Relaxed point defects in TiN2Al (P4/nmm)

Each is one defect in a periodic cell, named by the atoms that it adds and removes. Nearby atoms may have rearranged, and its site needn't be the most stable one. Unless it was free, the lattice is the bulk crystal's, which may come from another functional.

One N vacancy (Al24N47Ti24), relaxed in r2SCAN+rVV10:
95
Lattice="-5.8253 0 8.3798 -8.7379 5.8253 0 -17.4758 0 0" pbc="T T T"
Ti -16.741 0.728 1.008
Ti -13.816 0.728 0.993
Ti -10.922 0.728 1.03
Ti -8.028 0.728 0.994
Ti -5.104 0.728 1.011
Ti -2.185 0.728 1.007
Ti -13.827 3.628 1.01
Ti -10.922 3.628 0.997
Ti -8.017 3.628 1.01
Ti -22.565 3.653 1.01
Ti -19.66 3.653 0.997
Ti -16.755 3.654 1.01
N -21.118 2.183 1.156
N -18.203 2.183 1.155
N -15.293 2.183 1.158
N -12.378 2.187 1.17
N -9.467 2.187 1.17
N -6.552 2.183 1.159
N -24.031 5.098 1.158
N -21.116 5.095 1.17
N -18.205 5.095 1.17
N -15.29 5.098 1.159
N -12.38 5.099 1.156
N -9.465 5.099 1.155
N -19.659 0.728 3.194
N -16.749 0.728 3.193
N -13.837 0.728 3.198
N -10.923 0.728 3.199
N -8.009 0.728 3.199
N -5.095 0.728 3.198
Al -21.115 2.184 3.189
Al -18.207 2.188 3.185
Al -15.288 2.185 3.185
Al -12.381 2.184 3.192
Al -9.463 2.186 3.193
Al -6.555 2.183 3.189
N -22.575 3.64 3.199
N -19.659 3.637 3.198
N -16.747 3.637 3.198
N -13.837 3.641 3.199
N -10.922 3.644 3.198
N -8.009 3.644 3.198
Al -26.945 5.094 3.185
Al -24.026 5.097 3.185
Al -21.119 5.097 3.192
Al -18.201 5.096 3.193
Al -15.293 5.099 3.189
Al -12.377 5.097 3.189
Al -19.656 0.728 5.191
Al -16.748 0.728 5.168
Al -13.84 0.728 5.191
Al -10.921 0.728 5.199
Al -8.009 0.728 5.192
Al -5.098 0.728 5.196
N -24.028 2.187 5.185
N -21.115 2.186 5.186
N -18.2 2.179 5.189
N -15.296 2.18 5.189
N -12.38 2.186 5.187
N -9.467 2.188 5.186
Al -25.485 3.647 5.192
Al -22.569 3.634 5.19
Al -19.665 3.647 5.189
Al -16.747 3.634 5.192
Al -13.831 3.648 5.19
Al -10.927 3.635 5.189
N -26.938 5.102 5.189
N -24.034 5.102 5.189
N -21.118 5.095 5.187
N -18.205 5.094 5.186
N -15.29 5.094 5.185
N -12.377 5.096 5.186
N -22.579 0.728 7.224
N -19.644 0.728 7.207
N -13.852 0.728 7.207
N -10.917 0.728 7.225
N -8.01 0.728 7.217
N -22.57 3.635 7.229
N -19.663 3.647 7.229
N -16.748 3.616 7.213
N -13.833 3.647 7.229
N -10.925 3.635 7.229
N -25.486 3.665 7.213
Ti -24.039 2.196 7.37
Ti -21.103 2.179 7.373
Ti -18.234 2.21 7.37
Ti -15.261 2.21 7.37
Ti -12.393 2.179 7.373
Ti -9.457 2.196 7.371
Ti -29.841 5.103 7.373
Ti -26.972 5.072 7.37
Ti -23.999 5.071 7.37
Ti -21.13 5.103 7.373
Ti -18.195 5.086 7.371
Ti -15.301 5.086 7.37
